Relaxed structures from a DFT study of the etch step HF(g) → F (on 1 Ti) + H (on 1 O) (HF splitting its H-F bond, starting over Ti and O) on hydroxylated anatase TiO2(001), with 4.7 terminal OH per nm²

They can include metastable forms and reference structures, such as a clean host or a free molecule. Learned potentials proposed many of the starting structures, and made any amorphous part.

A slab (FH13O78Ti36), relaxed in r2SCAN+rVV10 with the first 63 atoms held:
128
Lattice="11.3252 0 0 0 11.3252 0 0 0 25" pbc="T T F"
H 8.209 0.358 6
H 1.219 0.565 6.51
H 5.074 3.08 6.616
O 7.602 0.597 6.709
H 11.316 2.146 6.725
O 0.296 0.587 6.818
O 3.492 0.589 6.821
H 3.692 1.567 6.768
H 7.426 2.144 6.76
O 11.254 3.138 6.788
O 4.137 3.077 6.883
O 7.269 3.125 6.881
O 0.017 5.879 7.621
O 3.733 5.895 7.627
O 7.56 5.909 7.598
O 11.28 9.149 7.622
O 3.805 9.166 7.598
O 7.571 9.197 7.658
Ti 11.31 4.165 8.206
Ti 3.755 10.856 8.22
Ti 7.536 10.867 8.233
Ti 3.772 4.221 8.28
Ti 7.527 4.213 8.252
Ti 11.322 10.812 8.269
Ti -0.001 7.499 8.414
Ti 3.772 7.538 8.405
Ti 7.549 7.511 8.417
O 5.666 11.151 8.643
O 1.909 3.917 8.657
O 9.411 4.004 8.693
O 9.453 11.131 8.65
O 5.644 4.198 8.778
O 5.663 7.532 8.775
O 9.434 7.519 8.785
O 1.884 7.566 8.78
O 1.871 10.9 8.752
O 3.765 3.738 10.233
O 7.541 3.722 10.218
O 11.323 3.737 10.187
O 7.551 11.246 10.197
O 11.315 11.25 10.237
O 3.781 11.277 10.204
O 3.774 7.502 10.328
O 7.546 7.479 10.333
O 11.324 7.494 10.337
Ti 1.874 3.714 10.639
Ti 9.431 3.734 10.633
Ti 5.655 11.305 10.639
Ti 9.438 11.298 10.65
Ti 5.659 3.75 10.664
Ti 1.887 7.501 10.727
Ti 5.658 7.518 10.728
Ti 9.437 7.509 10.728
Ti 1.89 11.271 10.658
O 1.876 1.839 11.058
O 5.665 1.846 11.059
O 9.434 1.844 11.06
O 1.883 5.615 11.093
O 5.657 5.631 11.125
O 9.435 5.617 11.103
O 1.894 9.389 11.119
O 5.66 9.404 11.093
O 9.427 9.398 11.096
O 5.648 11.286 12.609
O 9.44 11.295 12.637
O 1.878 3.722 12.67
O 5.664 3.722 12.693
O 9.427 3.724 12.677
O 1.88 7.512 12.669
O 5.656 7.517 12.7
O 9.433 7.508 12.687
O 1.879 11.292 12.66
Ti 1.88 9.413 13.044
Ti 5.658 9.41 13.036
Ti 9.425 9.415 13.028
Ti 5.654 1.829 13.085
Ti 1.89 1.863 13.104
Ti 9.43 1.865 13.094
Ti 1.883 5.612 13.093
Ti 5.666 5.588 13.123
Ti 9.429 5.599 13.123
O 3.766 9.413 13.441
O 7.543 9.408 13.431
O 11.319 9.386 13.441
O 3.764 1.835 13.53
O 7.553 1.811 13.506
O 11.316 1.819 13.541
O 3.775 5.617 13.528
O 11.324 5.585 13.537
O 7.54 5.616 13.568
O 5.668 1.464 14.986
O 1.892 6.043 14.991
O 1.87 9.387 15.003
O 9.433 9.422 14.966
O 5.66 9.466 14.985
O 1.882 1.741 15.088
O 9.416 1.714 15.088
O 5.631 5.78 15.112
O 9.452 5.862 15.062
Ti 3.77 9.426 15.357
Ti 7.55 9.399 15.36
Ti 11.308 9.408 15.354
Ti 3.786 1.423 15.52
Ti 7.545 1.391 15.479
Ti 0.006 1.455 15.505
Ti 0.011 6.067 15.498
Ti 3.773 6.097 15.483
Ti 7.553 6.045 15.554
O 3.814 7.773 16.122
O 7.529 7.76 16.119
O 0 11.111 16.057
O 3.72 11.06 16.148
O 7.584 11.059 16.13
O 11.275 7.769 16.168
O 4.051 2.478 16.92
O 7.229 2.498 16.916
O 0.228 4.994 16.882
O 3.422 4.965 16.896
H 3.856 3.457 16.984
H 0.08 4.014 17.028
O 7.621 5.045 16.992
O 11.286 2.47 17.058
H 7.558 4.053 17.051
H 6.307 2.471 17.229
H 2.489 4.964 17.173
H 10.178 8.328 17.5
H 10.844 2.121 17.84
F 9.797 9.118 17.836

A slab (FH13O78Ti36), relaxed in r2SCAN+rVV10 with the first 63 atoms held:
128
Lattice="11.3252 0 0 0 11.3252 0 0 0 25" pbc="T T F"
H 8.209 0.358 6
H 1.219 0.565 6.51
H 5.074 3.08 6.616
O 7.602 0.597 6.709
H 11.316 2.146 6.725
O 0.296 0.587 6.818
O 3.492 0.589 6.821
H 3.692 1.567 6.768
H 7.426 2.144 6.76
O 11.254 3.138 6.788
O 4.137 3.077 6.883
O 7.269 3.125 6.881
O 0.017 5.879 7.621
O 3.733 5.895 7.627
O 7.56 5.909 7.598
O 11.28 9.149 7.622
O 3.805 9.166 7.598
O 7.571 9.197 7.658
Ti 11.31 4.165 8.206
Ti 3.755 10.856 8.22
Ti 7.536 10.867 8.233
Ti 3.772 4.221 8.28
Ti 7.527 4.213 8.252
Ti 11.322 10.812 8.269
Ti -0.001 7.499 8.414
Ti 3.772 7.538 8.405
Ti 7.549 7.511 8.417
O 5.666 11.151 8.643
O 1.909 3.917 8.657
O 9.411 4.004 8.693
O 9.453 11.131 8.65
O 5.644 4.198 8.778
O 5.663 7.532 8.775
O 9.434 7.519 8.785
O 1.884 7.566 8.78
O 1.871 10.9 8.752
O 3.765 3.738 10.233
O 7.541 3.722 10.218
O 11.323 3.737 10.187
O 7.551 11.246 10.197
O 11.315 11.25 10.237
O 3.781 11.277 10.204
O 3.774 7.502 10.328
O 7.546 7.479 10.333
O 11.324 7.494 10.337
Ti 1.874 3.714 10.639
Ti 9.431 3.734 10.633
Ti 5.655 11.305 10.639
Ti 9.438 11.298 10.65
Ti 5.659 3.75 10.664
Ti 1.887 7.501 10.727
Ti 5.658 7.518 10.728
Ti 9.437 7.509 10.728
Ti 1.89 11.271 10.658
O 1.876 1.839 11.058
O 5.665 1.846 11.059
O 9.434 1.844 11.06
O 1.883 5.615 11.093
O 5.657 5.631 11.125
O 9.435 5.617 11.103
O 1.894 9.389 11.119
O 5.66 9.404 11.093
O 9.427 9.398 11.096
O 5.65 11.286 12.609
O 9.442 11.294 12.637
O 1.88 3.723 12.669
O 5.665 3.722 12.693
O 9.429 3.724 12.677
O 1.883 7.512 12.669
O 5.658 7.517 12.699
O 9.435 7.508 12.687
O 1.882 11.292 12.66
Ti 1.884 9.414 13.043
Ti 5.66 9.41 13.036
Ti 9.427 9.414 13.028
Ti 5.655 1.83 13.085
Ti 1.89 1.863 13.103
Ti 9.43 1.864 13.094
Ti 1.886 5.613 13.093
Ti 5.667 5.589 13.123
Ti 9.431 5.599 13.123
O 3.768 9.413 13.44
O 7.546 9.407 13.431
O 11.322 9.388 13.44
O 3.765 1.835 13.531
O 7.554 1.81 13.505
O 11.318 1.816 13.54
O 0.001 5.586 13.537
O 3.776 5.616 13.529
O 7.542 5.615 13.568
O 5.67 1.467 14.987
O 1.894 6.046 14.99
O 1.873 9.389 15.003
O 9.435 9.422 14.966
O 5.663 9.467 14.985
O 1.882 1.745 15.089
O 9.418 1.713 15.087
O 5.632 5.78 15.111
O 9.455 5.862 15.063
Ti 3.774 9.427 15.357
Ti 7.553 9.398 15.36
Ti 11.311 9.41 15.352
Ti 3.788 1.426 15.52
Ti 7.548 1.39 15.478
Ti 0.009 1.455 15.505
Ti 0.014 6.071 15.497
Ti 3.773 6.098 15.484
Ti 7.554 6.044 15.553
O 3.816 7.774 16.121
O 7.53 7.759 16.118
O 0.001 11.111 16.058
O 3.722 11.063 16.148
O 7.585 11.059 16.129
O 11.277 7.772 16.169
O 4.051 2.482 16.919
O 7.236 2.495 16.92
O 0.234 5.001 16.884
O 3.419 4.97 16.899
H 3.853 3.46 16.986
H 0.085 4.019 17.023
H 7.559 4.05 17.05
O 7.622 5.042 16.99
O 11.28 2.478 17.052
H 6.316 2.467 17.236
H 2.487 4.974 17.178
H 10.185 8.324 17.494
H 10.793 2.153 17.818
F 9.789 9.102 17.841

A slab (FH13O78Ti36), relaxed in r2SCAN+rVV10 with the first 63 atoms held:
128
Lattice="11.3252 0 0 0 11.3252 0 0 0 25" pbc="T T F"
H 8.209 0.358 6
H 1.219 0.565 6.51
H 5.074 3.08 6.616
O 7.602 0.597 6.709
H 11.316 2.146 6.725
O 0.296 0.587 6.818
O 3.492 0.589 6.821
H 3.692 1.567 6.768
H 7.426 2.144 6.76
O 11.254 3.138 6.788
O 4.137 3.077 6.883
O 7.269 3.125 6.881
O 0.017 5.879 7.621
O 3.733 5.895 7.627
O 7.56 5.909 7.598
O 11.28 9.149 7.622
O 3.805 9.166 7.598
O 7.571 9.197 7.658
Ti 11.31 4.165 8.206
Ti 3.755 10.856 8.22
Ti 7.536 10.867 8.233
Ti 3.772 4.221 8.28
Ti 7.527 4.213 8.252
Ti 11.322 10.812 8.269
Ti -0.001 7.499 8.414
Ti 3.772 7.538 8.405
Ti 7.549 7.511 8.417
O 5.666 11.151 8.643
O 1.909 3.917 8.657
O 9.411 4.004 8.693
O 9.453 11.131 8.65
O 5.644 4.198 8.778
O 5.663 7.532 8.775
O 9.434 7.519 8.785
O 1.884 7.566 8.78
O 1.871 10.9 8.752
O 3.765 3.738 10.233
O 7.541 3.722 10.218
O 11.323 3.737 10.187
O 7.551 11.246 10.197
O 11.315 11.25 10.237
O 3.781 11.277 10.204
O 3.774 7.502 10.328
O 7.546 7.479 10.333
O 11.324 7.494 10.337
Ti 1.874 3.714 10.639
Ti 9.431 3.734 10.633
Ti 5.655 11.305 10.639
Ti 9.438 11.298 10.65
Ti 5.659 3.75 10.664
Ti 1.887 7.501 10.727
Ti 5.658 7.518 10.728
Ti 9.437 7.509 10.728
Ti 1.89 11.271 10.658
O 1.876 1.839 11.058
O 5.665 1.846 11.059
O 9.434 1.844 11.06
O 1.883 5.615 11.093
O 5.657 5.631 11.125
O 9.435 5.617 11.103
O 1.894 9.389 11.119
O 5.66 9.404 11.093
O 9.427 9.398 11.096
O 5.662 11.284 12.603
O 9.433 11.3 12.64
O 1.881 3.725 12.67
O 5.65 3.729 12.692
O 9.439 3.734 12.68
O 1.886 7.5 12.694
O 5.655 7.516 12.701
O 9.429 7.52 12.669
O 1.887 11.29 12.65
Ti 1.882 9.406 13.043
Ti 5.666 9.41 13.037
Ti 9.428 9.423 13.029
Ti 1.888 1.844 13.108
Ti 5.66 1.827 13.078
Ti 9.442 1.871 13.104
Ti 1.879 5.586 13.107
Ti 5.658 5.587 13.125
Ti 9.424 5.614 13.097
O 3.774 9.444 13.436
O 7.547 9.425 13.442
O 11.321 9.435 13.432
O 7.553 1.837 13.507
O 11.319 1.842 13.548
O 3.777 1.851 13.516
O 0.001 5.627 13.526
O 3.761 5.642 13.569
O 7.535 5.611 13.552
O 5.671 1.391 14.961
O 1.909 1.62 15.045
O 9.444 6.011 14.999
O 1.88 9.361 14.991
O 5.661 9.407 14.99
O 9.438 9.354 14.971
O 9.409 1.696 15.083
O 5.65 5.734 15.123
O 1.857 5.775 15.116
Ti 3.777 9.404 15.346
Ti 7.56 9.38 15.372
Ti 11.318 9.43 15.352
Ti 0.009 1.449 15.532
Ti 3.79 1.383 15.489
Ti 7.545 1.377 15.467
Ti 3.778 6.036 15.534
Ti 7.556 6.042 15.533
Ti 11.314 6.084 15.486
O 3.763 7.707 16.096
O 7.493 7.732 16.134
O 3.738 11.014 16.147
O 7.588 11.037 16.124
O 11.323 11.059 16.102
O 0.005 7.754 16.163
O 4.053 2.474 16.856
O 7.165 2.527 16.853
O 7.863 4.997 16.94
O 10.969 5.005 16.936
O 0.071 2.464 16.959
H 3.881 3.449 17.003
H 11.323 3.451 17.044
H 7.637 4.024 16.993
H 6.228 2.524 17.12
O 3.717 4.996 17.066
H 10.025 4.985 17.186
H 10.199 8.227 17.455
H 3.199 5.279 17.828
F 9.702 8.906 17.874

A slab (FH13O78Ti36), relaxed in r2SCAN+rVV10 with the first 63 atoms held:
128
Lattice="11.3252 0 0 0 11.3252 0 0 0 25" pbc="T T F"
H 8.209 0.358 6
H 1.219 0.565 6.51
H 5.074 3.08 6.616
O 7.602 0.597 6.709
H 11.316 2.146 6.725
O 0.296 0.587 6.818
O 3.492 0.589 6.821
H 3.692 1.567 6.768
H 7.426 2.144 6.76
O 11.254 3.138 6.788
O 4.137 3.077 6.883
O 7.269 3.125 6.881
O 0.017 5.879 7.621
O 3.733 5.895 7.627
O 7.56 5.909 7.598
O 11.28 9.149 7.622
O 3.805 9.166 7.598
O 7.571 9.197 7.658
Ti 11.31 4.165 8.206
Ti 3.755 10.856 8.22
Ti 7.536 10.867 8.233
Ti 3.772 4.221 8.28
Ti 7.527 4.213 8.252
Ti 11.322 10.812 8.269
Ti -0.001 7.499 8.414
Ti 3.772 7.538 8.405
Ti 7.549 7.511 8.417
O 5.666 11.151 8.643
O 1.909 3.917 8.657
O 9.411 4.004 8.693
O 9.453 11.131 8.65
O 5.644 4.198 8.778
O 5.663 7.532 8.775
O 9.434 7.519 8.785
O 1.884 7.566 8.78
O 1.871 10.9 8.752
O 3.765 3.738 10.233
O 7.541 3.722 10.218
O 11.323 3.737 10.187
O 7.551 11.246 10.197
O 11.315 11.25 10.237
O 3.781 11.277 10.204
O 3.774 7.502 10.328
O 7.546 7.479 10.333
O 11.324 7.494 10.337
Ti 1.874 3.714 10.639
Ti 9.431 3.734 10.633
Ti 5.655 11.305 10.639
Ti 9.438 11.298 10.65
Ti 5.659 3.75 10.664
Ti 1.887 7.501 10.727
Ti 5.658 7.518 10.728
Ti 9.437 7.509 10.728
Ti 1.89 11.271 10.658
O 1.876 1.839 11.058
O 5.665 1.846 11.059
O 9.434 1.844 11.06
O 1.883 5.615 11.093
O 5.657 5.631 11.125
O 9.435 5.617 11.103
O 1.894 9.389 11.119
O 5.66 9.404 11.093
O 9.427 9.398 11.096
O 1.959 3.737 12.643
O 9.339 3.738 12.649
O 5.656 11.278 12.607
O 5.66 3.729 12.697
O 1.914 7.49 12.682
O 5.644 7.528 12.695
O 9.413 7.497 12.684
O 1.836 11.293 12.678
O 9.487 11.298 12.658
Ti 5.665 9.416 13.048
Ti 5.654 1.821 13.082
Ti 1.859 1.865 13.102
Ti 9.458 1.874 13.094
Ti 1.958 5.6 13.059
Ti 5.654 5.594 13.103
Ti 9.336 5.6 13.073
Ti 1.817 9.41 13.06
Ti 9.509 9.415 13.054
O 11.323 5.532 13.448
O 0.003 9.316 13.409
O 7.565 9.427 13.448
O 3.771 1.806 13.503
O 7.548 1.782 13.494
O 11.315 1.999 13.459
O 3.782 5.646 13.535
O 7.512 5.66 13.536
O 3.756 9.452 13.46
O 5.664 1.454 14.979
O 9.415 5.712 15.042
O 1.842 9.252 15.046
O 9.486 9.309 15.022
O 5.665 9.431 15.011
O 1.903 1.883 15.065
O 9.403 1.885 15.085
O 1.89 5.788 15.059
O 5.639 5.798 15.092
Ti 11.318 5.622 15.28
Ti 3.758 9.423 15.337
Ti 7.576 9.4 15.335
O 0.022 11.282 15.406
Ti 3.771 1.443 15.476
Ti 7.561 1.425 15.451
Ti 3.773 6.072 15.523
Ti 0.003 1.73 15.554
Ti 7.525 6.036 15.556
Ti 0.014 9.5 15.552
O 0.008 3.912 16.063
O 11.213 7.349 16.086
O 3.818 7.729 16.105
O 7.583 7.737 16.122
O 3.657 11.066 16.087
O 7.657 11.069 16.072
H 10.377 7.417 16.572
O 4.054 2.489 16.891
O 7.151 2.531 16.874
H 3.873 3.46 17.007
H 11.301 3.758 17.02
O 7.559 5.069 17.031
H 6.202 2.506 17.098
H 7.493 4.072 17.061
O 3.751 5.051 17.068
F 11.215 9.588 17.343
O 11.309 1.757 17.389
H 4.331 5.338 17.783
H 11.294 0.932 17.886

A slab (FH13O78Ti36), relaxed in r2SCAN+rVV10 with the first 63 atoms held:
128
Lattice="11.3252 0 0 0 11.3252 0 0 0 25" pbc="T T F"
H 8.209 0.358 6
H 1.219 0.565 6.51
H 5.074 3.08 6.616
O 7.602 0.597 6.709
H 11.316 2.146 6.725
O 0.296 0.587 6.818
O 3.492 0.589 6.821
H 3.692 1.567 6.768
H 7.426 2.144 6.76
O 11.254 3.138 6.788
O 4.137 3.077 6.883
O 7.269 3.125 6.881
O 0.017 5.879 7.621
O 3.733 5.895 7.627
O 7.56 5.909 7.598
O 11.28 9.149 7.622
O 3.805 9.166 7.598
O 7.571 9.197 7.658
Ti 11.31 4.165 8.206
Ti 3.755 10.856 8.22
Ti 7.536 10.867 8.233
Ti 3.772 4.221 8.28
Ti 7.527 4.213 8.252
Ti 11.322 10.812 8.269
Ti -0.001 7.499 8.414
Ti 3.772 7.538 8.405
Ti 7.549 7.511 8.417
O 5.666 11.151 8.643
O 1.909 3.917 8.657
O 9.411 4.004 8.693
O 9.453 11.131 8.65
O 5.644 4.198 8.778
O 5.663 7.532 8.775
O 9.434 7.519 8.785
O 1.884 7.566 8.78
O 1.871 10.9 8.752
O 3.765 3.738 10.233
O 7.541 3.722 10.218
O 11.323 3.737 10.187
O 7.551 11.246 10.197
O 11.315 11.25 10.237
O 3.781 11.277 10.204
O 3.774 7.502 10.328
O 7.546 7.479 10.333
O 11.324 7.494 10.337
Ti 1.874 3.714 10.639
Ti 9.431 3.734 10.633
Ti 5.655 11.305 10.639
Ti 9.438 11.298 10.65
Ti 5.659 3.75 10.664
Ti 1.887 7.501 10.727
Ti 5.658 7.518 10.728
Ti 9.437 7.509 10.728
Ti 1.89 11.271 10.658
O 1.876 1.839 11.058
O 5.665 1.846 11.059
O 9.434 1.844 11.06
O 1.883 5.615 11.093
O 5.657 5.631 11.125
O 9.435 5.617 11.103
O 1.894 9.389 11.119
O 5.66 9.404 11.093
O 9.427 9.398 11.096
O 1.962 3.731 12.642
O 9.339 3.733 12.649
O 5.645 11.276 12.606
O 5.664 3.722 12.696
O 1.877 7.5 12.671
O 5.656 7.525 12.701
O 9.431 7.498 12.684
O 1.836 11.295 12.68
O 9.488 11.296 12.658
Ti 5.654 1.819 13.077
Ti 1.894 1.877 13.087
Ti 9.432 1.882 13.078
Ti 1.911 5.61 13.07
Ti 5.666 5.586 13.111
Ti 9.39 5.601 13.093
Ti 1.809 9.412 13.063
Ti 5.654 9.411 13.05
Ti 9.498 9.414 13.053
O 11.318 9.319 13.448
O 7.562 9.42 13.448
O 3.772 1.798 13.507
O 7.551 1.769 13.482
O 11.321 1.974 13.471
O 11.319 5.481 13.484
O 3.785 5.647 13.519
O 3.742 9.418 13.461
O 7.525 5.645 13.558
O 5.672 1.467 14.979
O 9.441 5.799 15.043
O 1.884 5.948 14.987
O 9.477 9.308 15.027
O 5.656 9.476 15.003
O 1.902 1.928 15.075
O 9.408 1.916 15.071
O 5.632 5.741 15.119
O 1.825 9.29 15.057
Ti 3.744 9.416 15.345
Ti 7.558 9.4 15.338
Ti 0.014 1.647 15.442
Ti 0.005 5.78 15.401
Ti 3.785 1.447 15.499
Ti 7.563 1.429 15.454
Ti 3.781 6.073 15.477
O 0.005 11.269 15.506
Ti 7.542 6.039 15.558
Ti 11.309 9.441 15.578
O 3.819 7.745 16.1
O 7.522 7.752 16.115
O 3.655 11.079 16.09
O 7.671 11.081 16.071
O 11.302 7.482 16.225
O 0.175 4.579 16.658
O 4.115 2.462 16.927
O 7.178 2.512 16.896
O 3.446 4.939 16.901
H 3.927 3.442 16.994
O 7.625 5.051 17.008
H 6.235 2.493 17.149
H 0.006 3.677 17.095
H 7.539 4.06 17.059
H 2.506 4.845 17.119
H 11.001 7.537 17.141
O 11.272 2.203 17.235
F 11.16 9.616 17.375
H 10.913 1.706 17.974

A slab (FH13O78Ti36), relaxed in r2SCAN+rVV10 with the first 63 atoms held:
128
Lattice="11.3252 0 0 0 11.3252 0 0 0 25" pbc="T T F"
H 8.209 0.358 6
H 1.219 0.565 6.51
H 5.074 3.08 6.616
O 7.602 0.597 6.709
H 11.316 2.146 6.725
O 0.296 0.587 6.818
O 3.492 0.589 6.821
H 3.692 1.567 6.768
H 7.426 2.144 6.76
O 11.254 3.138 6.788
O 4.137 3.077 6.883
O 7.269 3.125 6.881
O 0.017 5.879 7.621
O 3.733 5.895 7.627
O 7.56 5.909 7.598
O 11.28 9.149 7.622
O 3.805 9.166 7.598
O 7.571 9.197 7.658
Ti 11.31 4.165 8.206
Ti 3.755 10.856 8.22
Ti 7.536 10.867 8.233
Ti 3.772 4.221 8.28
Ti 7.527 4.213 8.252
Ti 11.322 10.812 8.269
Ti -0.001 7.499 8.414
Ti 3.772 7.538 8.405
Ti 7.549 7.511 8.417
O 5.666 11.151 8.643
O 1.909 3.917 8.657
O 9.411 4.004 8.693
O 9.453 11.131 8.65
O 5.644 4.198 8.778
O 5.663 7.532 8.775
O 9.434 7.519 8.785
O 1.884 7.566 8.78
O 1.871 10.9 8.752
O 3.765 3.738 10.233
O 7.541 3.722 10.218
O 11.323 3.737 10.187
O 7.551 11.246 10.197
O 11.315 11.25 10.237
O 3.781 11.277 10.204
O 3.774 7.502 10.328
O 7.546 7.479 10.333
O 11.324 7.494 10.337
Ti 1.874 3.714 10.639
Ti 9.431 3.734 10.633
Ti 5.655 11.305 10.639
Ti 9.438 11.298 10.65
Ti 5.659 3.75 10.664
Ti 1.887 7.501 10.727
Ti 5.658 7.518 10.728
Ti 9.437 7.509 10.728
Ti 1.89 11.271 10.658
O 1.876 1.839 11.058
O 5.665 1.846 11.059
O 9.434 1.844 11.06
O 1.883 5.615 11.093
O 5.657 5.631 11.125
O 9.435 5.617 11.103
O 1.894 9.389 11.119
O 5.66 9.404 11.093
O 9.427 9.398 11.096
O 1.835 11.286 12.649
O 5.689 11.289 12.63
O 9.43 11.286 12.633
O 1.881 3.717 12.682
O 5.649 3.727 12.687
O 9.433 3.722 12.687
O 1.861 7.514 12.682
O 5.684 7.526 12.681
O 9.42 7.511 12.682
Ti 1.864 9.413 13.035
Ti 5.659 9.418 13.018
Ti 9.423 9.413 13.026
Ti 1.902 1.844 13.105
Ti 5.611 1.853 13.094
Ti 9.42 1.858 13.097
Ti 1.905 5.615 13.097
Ti 5.637 5.612 13.099
Ti 9.436 5.603 13.128
O 3.782 5.689 13.441
O 7.54 9.401 13.433
O 11.306 9.382 13.432
O 3.765 9.453 13.4
O 3.762 1.746 13.477
O 7.547 1.791 13.519
O 11.311 1.79 13.549
O 0.006 5.615 13.551
O 7.535 5.61 13.579
O 5.634 9.318 14.982
O 1.881 9.413 14.988
O 9.423 9.398 14.993
O 9.413 1.649 15.085
O 5.667 1.728 15.06
O 1.867 1.755 15.117
O 5.606 5.816 15.103
O 1.931 5.861 15.057
O 9.448 5.914 15.053
H 2.579 3.682 15.284
Ti 7.538 9.353 15.342
Ti 11.309 9.384 15.344
Ti 3.773 9.486 15.295
O 3.54 3.751 15.378
Ti 0.013 1.409 15.503
Ti 7.554 1.385 15.479
Ti 7.565 6.03 15.538
Ti 0.014 6.062 15.518
Ti 3.831 1.636 15.635
Ti 3.805 5.664 15.557
O 3.769 11.141 15.954
O 7.529 7.742 16.148
O 7.478 11.038 16.076
O 11.315 11.061 16.1
O 3.674 7.735 16.155
O 0.051 7.775 16.155
H 2.949 7.678 16.794
O 0.055 5.003 16.907
O 7.601 4.959 16.919
O 7.508 2.391 17.043
O 11.183 2.458 17.025
H 0.015 4.011 17.023
H 7.609 3.968 17.02
F 3.821 5.419 17.338
O 4.059 2.129 17.363
H 6.731 2.216 17.594
H 10.397 2.306 17.566
H 3.977 3.063 17.6
